Relaxed structures from a DFT study of N on O's site in amorphous In-Zn oxide (In:Zn = 2:1)

They can include metastable forms and reference structures, such as a clean host or a free molecule. Learned potentials proposed many of the starting structures, and made any amorphous part.

A periodic cell (In48NO95Zn24, charge -1), relaxed in HSE06:
168
Lattice="13.0218 0 0 0 13.0218 0 0 0 13.0218" pbc="T T T"
O 3.636 4.8 0.174
In 0.054 7.597 0.249
O 2.642 1.076 0.321
O 2.217 7.689 0.41
O 5.062 2.011 0.54
O 10.96 8.025 0.521
O 2.456 10.958 0.605
Zn 10.24 6.194 0.686
Zn 12.863 4.65 0.761
Zn 7.194 8.798 0.947
Zn 3.261 9.299 0.943
O 0.309 12.823 0.906
In 6.918 2.739 0.961
O 10.899 4.221 1.042
In 5.748 5.898 0.973
In 3.189 2.978 1.068
O 0.994 3.204 1.132
O 6.51 12.245 1.157
O 5.187 9.421 1.298
O 10.15 0.074 1.441
O 7.557 6.941 1.406
O 11.595 10.389 1.484
In 8.5 11.757 1.48
In 2.334 12.599 1.823
O 0.364 6.311 1.905
O 8.517 9.779 2.142
O 6.154 4.283 2.449
In 2.384 6.817 2.361
In 10.563 8.823 2.425
In 12.048 12.147 2.373
O 4.45 6.622 2.59
O 7.532 1.775 2.728
O 10.439 6.422 2.668
O 3.041 3.876 2.948
O 2.693 8.899 2.93
Zn 9.392 0.921 3.119
In 10.5 4.267 3.1
In 5.846 12.598 3.12
O 3.779 0.028 3.163
In 4.872 8.769 3.296
O 1.026 11.695 3.333
In 8.362 6.754 3.375
O 12.337 8.646 3.661
O 8.075 12.282 3.693
O 1.005 1.48 3.794
In 4.628 4.828 3.792
In 1.275 3.525 3.919
O 8.629 4.785 3.932
In 12.605 6.581 3.904
O 5.758 10.608 3.897
O 10.377 2.402 3.997
O 12.399 4.484 4.037
O 6.787 8.017 3.964
O 11.202 12.928 4.005
In 7.268 3.259 4.142
In 1.088 9.795 4.108
O 9.496 8.402 4.195
O 1.735 6.374 4.273
In 7.931 10.037 4.267
Zn 12.215 1.514 4.418
Zn 2.321 0.073 4.601
O 5.39 3.38 5.235
O 5.733 12.927 5.245
O 4.377 8.743 5.446
O 4.744 6.066 5.458
O 9.588 10.639 5.549
Zn 7.678 0.109 5.572
In 11.083 8.88 5.589
Zn 11.078 11.898 5.645
O 8.042 2.09 5.686
O 11.642 6.719 5.81
In 2.834 7.252 5.818
O 12.454 10.492 5.759
In 4.843 10.893 5.832
Zn 4.895 1.533 5.896
O 1.521 4.147 5.87
O 1.429 8.752 5.868
O 2.768 11.469 5.906
In 6.232 7.746 5.972
O 2.997 1.22 6.084
In 10.115 2.385 6.198
O 12.279 2.46 6.186
O 6.93 9.797 6.296
In 12.557 4.668 6.502
O 7.879 6.598 6.525
O 10.727 0.368 6.789
Zn 2.063 2.67 6.92
Zn 9.844 6.469 6.868
O 10.459 4.436 6.95
In 4.782 4.709 7.024
In 1.113 10.386 7.144
Zn 12.661 0.994 7.441
O 9.977 8.541 7.362
In 8.606 10.452 7.407
O 8 12.555 7.406
Zn 2.78 12.829 7.425
Zn 7.318 2.651 7.514
O 3.148 6.212 7.638
O 5.803 1.454 7.679
O 0.843 12.438 7.788
O 4.914 11.172 7.983
O 9.14 2.267 8.142
O 3.603 3.398 8.074
O 6.529 4.393 8.078
O 5.655 7.637 8.06
O 0.348 5.215 8.336
O 1.097 2.178 8.533
In 7.294 6.3 8.519
O 2.458 9.436 8.617
Zn 5.853 9.507 8.598
In 9.753 0.185 8.688
In 6.319 12.638 8.706
O 12.731 10.195 8.842
O 9.959 10.995 8.909
In 9.71 4.1 8.95
O 9.393 6.167 8.955
In 2.257 4.675 9.112
In 3.649 7.615 9.085
In 10.956 9.118 9.071
O 3.504 0.061 9.201
Zn 4.78 2.1 9.171
O 7.236 10.645 9.219
O 11.742 0.81 9.255
In 12.965 12.171 9.743
Zn 2.317 1.428 9.916
O 12.214 7.666 9.87
In 3.593 11.013 9.902
In 12.698 2.482 10.148
In 0.891 8.965 10.11
O 4.657 9.099 10.202
O 11.266 4.017 10.307
O 3.936 5.433 10.263
In 12.67 5.686 10.27
O 6.118 0.967 10.377
O 1.998 7.234 10.44
O 8.449 3.561 10.545
O 7.271 6.865 10.54
N 8.945 0.045 10.646
O 1.609 11.042 10.644
O 1.053 4.038 10.722
Zn 9.302 7.127 10.769
In 8.487 10.887 10.832
O 3.816 2.412 10.864
O 9.793 9.013 10.868
O 0.857 0.84 11.026
Zn 7.888 1.668 10.96
Zn 6.068 8.246 11.344
Zn 7.605 5.11 11.421
Zn 4.629 4.066 11.555
O 11.904 11.726 11.605
O 4.585 11.777 11.647
In 4.577 0.763 11.983
In 3.17 6.467 11.991
O 9.419 5.658 12.085
O 0.054 9.301 12.129
O 11.575 1.952 12.161
In 10.077 3.554 12.179
O 7.058 9.71 12.195
In 10.343 0.179 12.25
O 12.574 5.881 12.325
O 5.022 7.179 12.546
In 10.993 9.868 12.458
In 0.775 11.257 12.533
O 6.322 4.362 12.594
O 9.403 11.196 12.698
In 0.54 1.61 12.948
O 8.566 2.202 12.85
Zn 5.648 10.895 12.994
